Relaxed structures from a DFT study of interstitial H near the interface of amorphous ZrO2 on amorphous Al2O3

They can include metastable forms and reference structures, such as a clean host or a free molecule. Learned potentials proposed many of the starting structures, and made any amorphous part.

A periodic cell (Al104HO316Zr80, charge -1), relaxed in HSE06:
501
Lattice="11 11 0 -11 11 0 0 0 23.5601" pbc="T T T"
O 0.708 4.512 0.14
Zr -0.02 17.546 0.102
Al 3.232 18.159 0.067
Zr -0.011 6.534 0.229
O 0.719 15.501 0.183
Zr 1.104 9.491 0.376
Zr -6.373 13.245 0.444
Zr 4.689 13.226 0.445
Zr 1.081 20.474 0.44
O -1.373 3.052 0.531
O 3.845 5.352 0.513
O -4.071 7.178 0.527
O 7.156 7.22 0.473
O 2.291 11.181 0.521
O -8.722 11.147 0.598
O -1.388 14.017 0.614
O 3.708 16.463 0.555
Zr -2.901 12.738 0.823
Zr 8.135 12.774 0.784
Zr 8.05 8.873 1.037
Zr -6.573 9.992 1.046
Zr 4.466 9.978 1.042
O -0.895 19.274 1.037
O -1.149 8.114 1.099
Zr -3.091 8.84 1.097
O 1.616 18.548 1.219
O 4.345 7.703 1.443
O -6.677 7.796 1.42
O -2.508 10.881 1.409
O 8.555 10.924 1.407
O 1.345 7.624 1.477
O -3.594 4.964 1.592
O -3.599 15.965 1.619
O 0.85 1.924 1.686
O 6.292 9.743 1.724
O 0.954 13.01 1.702
O -4.778 9.794 1.801
Zr -5.645 5.819 1.857
Zr 5.342 5.707 1.97
O 4.343 12.019 1.99
O -6.696 12.067 2.002
O 5.001 14.649 1.981
O -0.834 5.705 2.126
O -6.017 14.635 2.058
O -0.809 16.853 2.117
Zr -0.021 3.78 2.204
Zr 0.01 14.848 2.212
O 0.598 9.943 2.327
O 0.723 20.809 2.403
O 6.942 12.609 2.547
O 3.188 9.801 2.606
O -4.082 12.598 2.579
O -7.723 9.865 2.702
Zr -8.935 11.589 2.79
Zr 2.052 11.596 2.769
Zr -0.352 8.147 3.015
O 1.592 4.312 3.12
O 8.489 8.926 3.1
O -2.553 8.976 3.136
Zr -0.336 19.008 3.069
Zr 2.932 7.866 3.241
O 1.586 15.35 3.163
O -4.314 6.719 3.349
Zr 3.005 18.918 3.256
Zr -2.698 5.332 3.376
O 3.889 6.085 3.391
O 6.639 6.681 3.397
Zr 7.413 10.773 3.35
Zr -2.711 16.344 3.415
O 3.966 17.136 3.375
Zr -3.591 10.778 3.454
O -1.528 3.545 3.595
Zr -5.829 13.336 3.628
Zr 5.177 13.398 3.599
O -1.503 14.629 3.618
O 1.297 18.057 3.865
O 1.197 7.114 4.012
O -7.718 12.571 4.143
O 3.294 12.585 4.106
O -1.954 11.757 4.193
O -4.044 14.938 4.236
O 6.947 14.924 4.209
O -1.593 6.978 4.346
O 8.997 11.651 4.268
O -1.599 17.948 4.395
O -4.935 9.585 4.489
O 6.124 9.625 4.477
O -10.029 11.704 4.492
O 0.971 11.771 4.465
Zr 2.688 4.906 4.646
O -6.564 14.875 4.744
O 4.415 14.919 4.693
Zr 2.686 16.027 4.66
Zr -3.509 7.956 4.865
Zr 7.478 7.958 4.884
O -0.114 9.014 4.937
Zr -2.651 13.516 5.038
Zr 8.333 13.48 5.039
O -0.052 19.93 4.965
O -7.515 8.4 5.132
O 3.497 8.429 5.059
O -4.52 12.464 5.158
O 6.434 12.51 5.159
Zr -0.617 10.858 5.522
Zr 10.401 10.789 5.555
O 1.809 3.353 5.679
O -3.456 5.99 5.673
O 8.575 9.515 5.739
O -2.531 9.695 5.652
O 1.857 14.433 5.704
O -3.46 16.999 5.731
Zr -0.01 7.149 5.968
Zr -8.678 12.365 6.004
Zr 2.329 12.418 5.96
Zr -5.137 15.755 6.02
Zr 5.854 15.762 5.967
Zr 4.785 9.463 6.14
Zr -0.12 18.178 6.148
O 1.662 5.889 6.166
Zr -6.202 9.441 6.168
O 1.598 16.963 6.2
O -0.971 1.913 6.281
O -0.744 5.208 6.298
O -6.854 11.41 6.319
O 4.13 11.418 6.294
O -0.997 12.943 6.297
O -0.77 16.197 6.343
O 4.157 16.9 6.445
O 4.199 5.92 6.468
O 6.493 8.334 6.647
O -3.225 3.503 6.683
O -4.468 8.322 6.655
O -3.264 14.495 6.712
O -9.729 10.842 6.805
O 1.279 10.879 6.756
Zr 0.762 4.127 7.238
O -6.085 14.28 7.234
O 4.913 14.286 7.179
Zr 0.776 15.152 7.27
O 1.132 8.087 7.398
Zr 5.747 12.425 7.432
Zr -2.461 5.298 7.504
Zr -5.249 12.423 7.481
O 1.118 19.098 7.503
O -1.617 7.337 7.637
Zr -3.169 9.705 7.577
Zr 7.812 9.701 7.599
O -1.076 10.474 7.567
O 9.918 10.468 7.619
O 7.784 11.81 7.615
Zr -2.473 16.264 7.563
Zr 2.905 6.893 7.688
O -3.217 11.825 7.694
Zr 2.889 17.889 7.717
O -1.585 18.302 7.713
O 1.607 2.316 7.938
O -4.529 5.318 7.936
O 3.776 8.745 7.933
O -5.159 10.364 7.923
O 5.82 10.37 7.903
O 1.59 13.31 7.909
O -7.196 8.722 7.99
O -4.538 16.307 7.998
Zr -1.44 1.611 8.255
Zr -1.444 12.622 8.278
O -0.954 3.729 8.413
Zr 0.741 9.876 8.42
O -0.99 14.748 8.43
O 1.58 5.449 8.546
Zr 0.728 20.875 8.505
O 1.644 16.405 8.589
O -6.982 12.015 8.9
O 4.031 12.042 8.881
Zr 5.167 15.245 9
Zr -5.845 15.238 9.068
O 6.204 13.434 9.19
O -4.812 13.423 9.257
O 4.116 6.063 9.438
O 4.165 17.063 9.398
O 0.009 0.74 9.536
O -2.359 5.592 9.539
O -2.574 9.293 9.482
O 8.365 9.268 9.505
Zr -6.644 10.069 9.54
Zr 4.319 10.079 9.512
O -0.03 11.71 9.528
O -2.383 16.597 9.594
O 2.204 10.459 9.737
O 3.272 3.648 9.798
O -8.786 10.427 9.809
Zr -8.71 12.793 9.801
Zr 2.266 12.787 9.763
O 3.33 14.611 9.846
Zr -1.507 7.458 9.882
O 0.098 8.695 10.005
Zr -1.574 18.456 10.02
O -2.028 2.187 10.123
O -5.14 8.565 10.144
O 0.065 19.69 10.08
O 5.747 8.544 10.159
O -2.01 13.216 10.171
O 2.318 7.409 10.28
O 2.328 18.346 10.325
Zr 2.169 5.331 10.485
O 0.885 14.593 10.475
O 0.873 3.725 10.637
Zr -1.357 4.07 10.605
O 5.861 11.008 10.619
Zr -1.323 15.092 10.622
Zr 2.233 16.274 10.584
O -5.131 10.989 10.7
Zr -6.446 7.296 11.013
O 5.696 15.069 11.029
O -0.33 6.062 11.071
Zr 4.439 7.327 11.072
Zr 5.588 12.933 11.072
O -5.306 15.074 11.092
O -0.376 17.072 11.12
Zr -3.664 9.642 11.183
Zr 7.255 9.662 11.195
Zr -5.345 12.915 11.155
O -7.286 9.127 11.4
O 3.637 9.168 11.426
Zr -0.794 0.878 11.478
Zr -0.789 11.907 11.487
O 3.715 12.522 11.469
O -7.26 12.616 11.472
O -2.468 7.891 11.588
Zr 1.548 8.952 11.553
Zr 1.615 19.946 11.563
O 1.323 12.393 11.727
O -2.663 18.879 11.658
O 1.324 1.457 11.754
O 8.245 11.333 11.932
O -2.752 11.375 11.927
O -2.695 4.484 12.122
O -4.729 6.609 12.149
O -0.78 2.763 12.25
Al -4.41 4.882 12.241
O 3.245 5.932 12.195
O 6.071 6.618 12.234
O -2.677 15.615 12.175
O 3.545 16.952 12.166
O -0.046 10.114 12.26
O -0.705 13.844 12.281
Al 1.029 14.132 12.261
Al -4.413 15.925 12.294
O -0.001 21.131 12.279
Al 0.922 3.193 12.37
O 1.34 15.848 12.625
Al -0.209 6.282 12.842
Al 0.139 17.124 12.819
Al 2.749 12.129 12.921
Al -8.235 12.234 12.928
O 6.432 13.071 12.904
O 1.131 7.472 12.989
O -4.506 13.108 12.974
O 1.31 18.449 12.991
Al -3.381 7.376 13.1
O 0.729 4.809 13.21
Al 7.289 7.534 13.206
O -3.966 9.121 13.157
O 6.724 9.238 13.151
O 2.099 10.421 13.404
O -8.855 10.473 13.386
Al -2.877 12.318 13.538
Al 8.086 12.327 13.515
O 2.238 2.909 13.557
O 2.246 13.775 13.56
O -1.857 6.325 13.682
Al 2.902 17.529 13.747
Al 2.72 6.565 13.803
O -1.134 11.752 13.798
O 9.827 11.776 13.819
O 4.197 11.621 13.915
O -6.741 11.654 13.855
O -4.338 4.662 14
Al -10.665 10.704 14.032
O -4.274 15.725 14.049
Al -2.558 4.57 14.12
O -7.394 8.178 14.134
Al 0.318 10.63 14.059
Al -2.455 15.508 14.068
O -0.921 16.551 14.059
H -2.4 18.188 14.086
O 3.481 8.176 14.176
O -2.36 2.832 14.418
Al -7.405 10.006 14.426
Al -5.355 12.521 14.448
Al 5.595 12.532 14.399
O -2.313 13.787 14.446
Al 3.523 9.992 14.501
O 4.364 5.847 14.694
O -3.946 11.441 14.722
O 6.996 11.483 14.728
O 4.442 16.88 14.682
Al -4.123 9.671 14.84
Al 1.535 4.081 14.864
O -4.193 7.347 14.893
Al 6.72 9.714 14.884
Al 1.738 14.873 14.901
O 6.528 7.492 14.999
O 0.852 1.214 15.062
Al -0.787 2.136 15.065
O 0.865 12.101 15.107
Al -0.723 13.073 15.064
O 2.002 16.685 15.127
Al -6.053 7.561 15.194
O 1.938 5.832 15.278
Al 4.763 7.536 15.258
Al 5.478 15.638 15.288
Al -5.513 15.662 15.297
O -5.8 9.503 15.425
O -0.214 9.6 15.396
O 0.038 14.671 15.373
O -0.209 20.706 15.366
O -0.18 3.846 15.478
O 5.062 9.542 15.524
O -5.733 13.872 15.521
O 5.273 13.861 15.519
O 8.154 9.255 15.799
O -2.774 9.162 15.86
O -7.981 10.749 15.943
O -2.515 16.208 15.932
Al -0.65 16.402 15.924
O -2.579 5.21 15.972
O 2.934 10.669 16.032
Al -2.846 18.387 15.95
Al -2.798 7.299 16.102
O 2.378 3.166 16.183
Al -8.822 12.313 16.222
O 2.559 14.036 16.199
O -1.057 18.218 16.247
Al 2.148 12.222 16.29
O -1.029 7.071 16.417
Al 9.281 10.45 16.497
O -1.378 12.185 16.469
O 9.591 12.247 16.468
Al -0.753 5.191 16.628
Al -1.686 10.401 16.565
Al 0.038 19.519 16.634
Al 0.046 8.45 16.713
O -6.649 7.387 16.846
O 4.208 7.346 16.924
Al 2.191 17.206 16.888
Al 2.289 6.256 17.027
Al -6.666 10.308 17.148
O -5.088 15.879 17.055
O 5.836 15.883 17.062
Al 4.284 10.306 17.223
O 0.585 16.506 17.245
O -5.755 11.773 17.283
Al -5.478 13.442 17.286
Al 5.467 13.441 17.296
O 1.603 18.897 17.265
O 1.596 7.913 17.396
O 5.186 11.78 17.367
Al -3.378 4.668 17.516
O -3.734 13.821 17.512
O 7.217 13.859 17.544
Al -3.216 15.613 17.494
O 0.721 5.498 17.569
O -3.65 18.187 17.61
O -3.66 7.133 17.683
Al -2.472 12.644 17.744
Al 8.48 12.668 17.736
O -0.643 9.706 17.84
O -2.989 10.96 17.819
O 7.985 10.997 17.796
O -0.669 20.748 17.771
O -8.561 12.512 17.936
Al 2.535 3.357 17.972
Al -5.389 7.644 18.015
Al 5.61 7.622 17.968
O 2.359 12.485 17.992
Al 2.513 14.309 17.985
O 3.115 16.162 17.985
O -1.43 4.372 18.118
O 3.195 5.143 18.095
O -5.466 9.379 18.185
O 5.522 9.354 18.21
O -1.464 15.219 18.169
O -8.04 10.043 18.383
O 2.942 10.082 18.5
Al 4.934 4.953 18.607
O -6.592 14.136 18.56
O 4.344 14.164 18.57
Al 4.818 15.989 18.589
Al 2.098 19.621 18.823
Al 2.085 8.663 18.926
Al -4.101 10.206 18.911
Al 6.907 10.202 18.893
Al 0.029 16.061 18.901
O 1.09 14.584 19.029
O 1.149 3.522 19.148
Al 0.142 5.025 19.238
O -3.412 16.079 19.244
O -1.885 2.048 19.307
O -3.406 5.101 19.259
O -5.752 6.573 19.345
O 5.332 6.573 19.33
O -1.9 12.939 19.349
Al -8.356 11.479 19.439
Al -3.013 17.903 19.371
Al -0.338 21.358 19.398
Al -3.025 6.919 19.477
Al -0.37 10.384 19.472
Al 2.539 11.536 19.534
O -1.271 17.695 19.51
O -1.299 6.839 19.7
O -3.417 8.781 19.709
O 7.707 8.821 19.661
Al -2.208 3.821 19.768
O -10.17 11.599 19.767
O 0.723 11.688 19.833
Al -2.19 14.749 19.788
O 0.608 19.917 19.762
O 0.631 8.986 19.9
O 1.086 17.163 20.008
O 1.087 6.213 20.24
O 3 7.914 20.216
O 2.969 18.907 20.154
O -4.378 11.38 20.277
O 6.67 11.408 20.257
Al 0.967 2.284 20.4
Al 0.794 13.456 20.411
O -5.711 15.42 20.436
O 5.277 15.419 20.427
O 9.413 10.771 20.543
O -8.278 12.99 20.454
O 2.606 13.083 20.47
Al -0.048 18.445 20.482
Al -0.035 7.532 20.647
O -1.674 10.672 20.596
Al -7.07 14.219 20.589
Al 3.899 14.215 20.594
Al -2.807 12.216 20.718
Al 8.232 12.266 20.688
O -0.771 4.197 20.751
O -7.322 10.618 20.76
O 3.665 10.68 20.833
O -0.704 14.912 20.813
Al 2.663 6.302 21.048
O -3.255 13.969 21.003
O 7.776 14.016 21.011
Al 2.6 17.291 20.954
Al 5.76 6.05 21.11
O -3.711 17.947 21.12
Al -5.368 6.056 21.172
O -3.807 6.911 21.19
O 2.934 4.524 21.382
Al -3.862 8.646 21.411
Al 7.239 8.675 21.357
Al -7.119 8.859 21.378
Al 3.93 8.921 21.366
Al -5.798 11.261 21.45
Al 5.244 11.282 21.433
O 2.935 15.543 21.35
O 5.641 9.357 21.603
O -5.998 13.223 21.623
O 5.004 13.209 21.587
O -5.427 9.347 21.7
Al -4.662 14.432 21.837
Al 6.325 14.444 21.799
O 4.375 6.923 21.895
O -6.748 6.957 21.919
O 0.434 2.387 22.117
O 0.48 13.334 22.229
O -0.127 18.902 22.183
Al -1.615 10.529 22.346
Al 9.49 10.606 22.288
O 0.016 7.977 22.36
O -2.599 11.976 22.496
O 8.463 12.016 22.464
O -4.591 16.049 22.536
Al -0.676 3.842 22.57
O -4.696 5.03 22.584
O -2.759 9.227 22.642
O 8.336 9.307 22.585
Al -0.663 14.742 22.644
O 1.884 17.357 22.619
O 2.018 6.396 22.776
O -1.644 5.462 22.968
O -7.956 8.936 23.039
O -1.612 16.381 22.957
O 3.165 8.891 23.073
O -0.085 10.727 23.077
Al 2.48 15.591 23.123
O 0.018 21.885 23.055
Al 2.482 4.549 23.152
O 5.113 11.32 23.223
O -5.949 11.351 23.233
Al 1.266 1.55 23.517
O 2.747 2.776 23.476
Al -3.323 5.674 23.507
Al 3.534 7.077 23.519
O -4.444 13.698 23.516
O 6.588 13.673 23.461
O 2.848 13.845 23.462
Al -3.271 16.638 23.534
Al 1.433 12.678 23.556
